Relaxed surfaces of TbRh2Ge2 (I4/mmm)

Miller indices refer to the conventional cell with roughly a = 4.1 Å, c = 10.3 Å. A slab's termination, or an adsorbate's site, needn't be the most stable one. Unless it was free, the lattice is the bulk crystal's, which may come from another functional.

A (001) slab (6 Ge, 6 Rh and 3 Tb atoms), relaxed in r2SCAN with the first 5 atoms held:
15
Lattice="4.1092 0 0 0 4.1092 0 0 0 29.5802" pbc="T T F"
Tb 2.055 2.055 12.843
Ge 0 0 14.101
Rh 2.055 0 15.419
Rh 0 2.055 15.419
Ge 2.055 2.055 16.737
Tb 0 0 8.143
Ge 2.055 2.055 8.795
Rh 2.055 0 10.24
Rh 0 2.055 10.24
Ge 0 0 11.634
Tb 0 0 17.952
Ge 2.055 2.055 19.253
Rh 2.055 0 20.491
Rh 0 2.055 20.491
Ge 0 0 21.769

A (001) slab (12 Ge, 12 Rh and 6 Tb atoms), relaxed in r2SCAN:
30
Lattice="5.8113 0 0 0 5.8113 0 0 0 30.8386" pbc="T T F"
Tb 0 0 8.259
Ge 2.906 0 8.88
Ge 0 2.906 8.884
Rh 1.476 1.473 10.268
Rh 4.335 1.473 10.268
Rh 1.476 4.338 10.268
Rh 4.335 4.338 10.268
Ge 0 0 11.529
Ge 2.906 2.906 11.649
Tb 2.906 0 12.907
Tb 0 2.906 12.87
Ge 0 0 14.055
Ge 2.906 2.906 14.125
Rh 1.433 1.453 15.419
Rh 4.378 1.453 15.419
Rh 1.433 4.358 15.419
Rh 4.378 4.358 15.419
Ge 2.906 0 16.714
Ge 0 2.906 16.783
Tb 2.906 2.906 17.932
Tb 0 0 17.969
Ge 2.906 0 19.19
Ge 0 2.906 19.309
Rh 1.476 1.432 20.571
Rh 4.335 1.432 20.571
Rh 1.476 4.379 20.571
Rh 4.335 4.379 20.571
Ge 0 0 21.955
Ge 2.906 2.906 21.959
Tb 0 2.906 22.58

A (103) slab (12 Ge, 12 Rh and 6 Tb atoms), relaxed in r2SCAN:
30
Lattice="4.1092 0 0 -2.0546 8.034 0 0 0 29.8757" pbc="T T F"
Ge 0 7.319 7.988
Rh 2.055 1.716 8.059
Ge 0 2.793 8.345
Tb 2.055 5.134 8.582
Rh 0 0.104 9.026
Rh 0 6.563 10.388
Ge 0 4.115 10.623
Tb 2.055 1.783 10.857
Ge 2.055 7.413 11.339
Rh 2.055 4.967 11.65
Rh 0 3.395 12.965
Ge 0 0.98 13.265
Tb 0 6.627 13.615
Ge 2.055 4.227 13.973
Rh 2.055 1.81 14.286
Rh 0 0.223 15.59
Ge 2.055 5.84 15.902
Tb 0 3.441 16.26
Ge 2.055 1.053 16.61
Rh 0 6.673 16.911
Rh 2.055 5.1 18.226
Ge 2.055 2.654 18.537
Tb 0 0.25 19.019
Ge 0 5.952 19.253
Rh 0 3.504 19.488
Rh 2.055 1.929 20.849
Tb 2.055 4.934 21.294
Ge 0 7.274 21.53
Rh 0 0.317 21.817
Ge 0 2.748 21.888

A (105) slab (24 Ge, 24 Rh and 12 Tb atoms), relaxed in r2SCAN:
60
Lattice="4.1092 0 0 0 22.9858 0 0 0 26.4342" pbc="T T F"
Ge 2.055 2.458 7.886
Ge 0 13.969 8.068
Tb 0 0.318 8.16
Rh 0 16.339 8.436
Rh 2.055 4.783 8.548
Ge 0 5.797 9.017
Ge 2.055 17.226 9.049
Rh 0 2.981 9.116
Rh 2.055 14.578 9.189
Ge 2.055 21.606 9.613
Ge 0 10.182 9.701
Tb 2.055 7.926 9.793
Tb 0 19.385 9.789
Rh 2.055 1.097 10.048
Rh 0 12.619 10.049
Rh 2.055 10.762 10.92
Rh 0 22.258 10.924
Ge 0 1.725 11.207
Ge 2.055 13.181 11.155
Tb 0 15.69 11.209
Tb 2.055 4.183 11.266
Ge 0 6.529 11.553
Ge 2.055 18.044 11.565
Rh 0 8.965 11.885
Rh 2.055 20.489 11.863
Rh 2.055 7.117 12.746
Rh 0 18.613 12.748
Ge 2.055 9.549 13.026
Ge 0 21.039 13.066
Tb 2.055 0.451 13.186
Tb 0 11.989 13.248
Ge 0 2.891 13.408
Ge 2.055 14.387 13.368
Rh 0 5.324 13.688
Rh 2.055 16.814 13.687
Rh 2.055 3.475 14.549
Rh 0 14.937 14.571
Ge 2.055 5.912 14.881
Ge 0 17.382 14.87
Tb 0 8.257 15.168
Ge 2.055 10.716 15.227
Tb 2.055 19.736 15.225
Ge 0 22.245 15.279
Rh 0 1.679 15.514
Rh 2.055 13.168 15.511
Rh 0 11.343 16.386
Rh 2.055 22.807 16.385
Tb 0 4.515 16.641
Tb 2.055 16.041 16.645
Ge 2.055 2.258 16.733
Ge 0 13.821 16.821
Rh 0 20.848 17.246
Rh 2.055 9.459 17.318
Ge 2.055 6.644 17.417
Ge 0 18.2 17.385
Rh 0 7.657 17.886
Rh 2.055 19.088 17.999
Tb 2.055 12.122 18.275
Ge 2.055 21.457 18.366
Ge 0 9.982 18.548

A (104) slab (20 Ge, 20 Rh and 10 Tb atoms), relaxed in r2SCAN with the first 15 atoms held:
50
Lattice="4.1092 0 0 0 19.4004 0 0 0 26.3447" pbc="T T F"
Rh 0 8.584 12.081
Ge 0 11.025 12.106
Tb 2.055 13.434 12.081
Ge 0 15.843 12.056
Rh 0 18.284 12.081
Ge 2.055 4.402 13.147
Tb 0 1.993 13.172
Rh 2.055 6.843 13.172
Rh 2.055 16.543 13.172
Ge 2.055 18.984 13.198
Ge 0 12.362 14.239
Rh 0 5.102 14.264
Ge 0 7.543 14.289
Tb 2.055 9.953 14.264
Rh 0 14.803 14.264
Ge 0 3.489 7.683
Tb 2.055 1.384 8.141
Rh 0 5.863 8.133
Ge 2.055 6.925 8.495
Ge 2.055 11.389 8.796
Rh 2.055 4.115 8.865
Tb 0 9.152 9.067
Rh 2.055 13.78 9.231
Ge 0 14.774 9.655
Ge 0 19.203 9.738
Rh 0 12.062 9.932
Rh 0 2.316 9.955
Tb 2.055 16.994 10.145
Tb 0 5.514 10.885
Ge 2.055 7.873 10.942
Rh 2.055 0.575 10.97
Ge 2.055 3.046 11.059
Rh 2.055 10.324 11.057
Ge 2.055 0.971 15.328
Rh 2.055 13.058 15.29
Rh 2.055 3.407 15.368
Ge 2.055 15.505 15.399
Tb 0 17.858 15.514
Tb 2.055 6.348 16.206
Rh 0 1.626 16.384
Rh 0 11.321 16.413
Ge 0 4.088 16.541
Ge 0 8.582 16.7
Rh 2.055 9.599 17.095
Tb 0 14.216 17.277
Rh 2.055 19.145 17.408
Ge 2.055 11.986 17.554
Ge 2.055 16.494 17.824
Rh 0 17.461 18.32
Ge 0 0.449 18.474

A (001) slab (4 Ge, 4 Rh and 2 Tb atoms), relaxed in RPBE with the first 6 atoms held:
10
Lattice="4.1692 0 0 0 4.1692 0 0 0 24.5659" pbc="T T F"
Tb 0 0 6.896
Ge 2.085 2.085 7.551
Rh 2.085 0 9.057
Rh 0 2.085 9.057
Ge 0 0 10.393
Tb 2.085 2.085 11.673
Ge 0 0 12.995
Rh 2.085 0 14.265
Rh 0 2.085 14.265
Ge 2.085 2.085 15.58

A (001) slab (4 Ge, 4 Rh and 2 Tb atoms), relaxed in RPBE with the first 6 atoms held:
10
Lattice="4.1692 0 0 0 4.1692 0 0 0 24.5659" pbc="T T F"
Ge 2.085 2.085 6.516
Rh 2.085 0 7.833
Rh 0 2.085 7.833
Ge 0 0 9.112
Tb 2.085 2.085 10.393
Ge 0 0 11.673
Rh 2.085 0 13.061
Rh 0 2.085 13.061
Ge 2.085 2.085 14.554
Tb 0 0 15.199

A (001) slab with CO added as an adsorbate (1 C, 8 Ge, 1 O, 8 Rh and 4 Tb atoms), relaxed in RPBE with the first 12 atoms held:
22
Lattice="4.1692 4.1692 0 -4.1692 4.1692 0 0 0 24.5659" pbc="T T F"
Ge -2.085 2.085 6.516
Ge 2.085 2.085 6.516
Rh 0 2.085 7.833
Rh -2.085 4.169 7.833
Rh 2.085 4.169 7.833
Rh 0 6.254 7.833
Ge 0 0 9.112
Ge 0 4.169 9.112
Tb -2.085 2.085 10.393
Tb 2.085 2.085 10.393
Ge 0 0 11.673
Ge 0 4.169 11.673
Rh 0 2.087 12.965
Rh -2.087 4.166 13.042
Rh 2.087 4.166 13.043
Rh 0 6.25 12.998
Ge -2.046 6.253 14.475
Ge 2.046 6.253 14.476
Tb 0.001 0.186 15.317
Tb 0 4.035 15.296
C 0.005 1.973 16.928
O 0.007 2.998 17.578

A (001) slab with CO added as an adsorbate (1 C, 8 Ge, 1 O, 8 Rh and 4 Tb atoms), relaxed in RPBE with the first 12 atoms held:
22
Lattice="4.1692 4.1692 0 -4.1692 4.1692 0 0 0 24.5659" pbc="T T F"
Ge -2.085 2.085 6.516
Ge 2.085 2.085 6.516
Rh 0 2.085 7.833
Rh -2.085 4.169 7.833
Rh 2.085 4.169 7.833
Rh 0 6.254 7.833
Ge 0 0 9.112
Ge 0 4.169 9.112
Tb -2.085 2.085 10.393
Tb 2.085 2.085 10.393
Ge 0 0 11.673
Ge 0 4.169 11.673
Rh 0 2.087 13.05
Rh -2.082 4.169 13.05
Rh 2.085 4.171 13.051
Rh 0.001 6.255 13.051
Ge -2.081 2.088 14.523
Ge 2.077 2.077 14.519
Tb 0.01 4.179 15.196
Tb 4.137 4.137 15.282
C 3.713 3.713 17.739
O 3.499 3.499 18.856
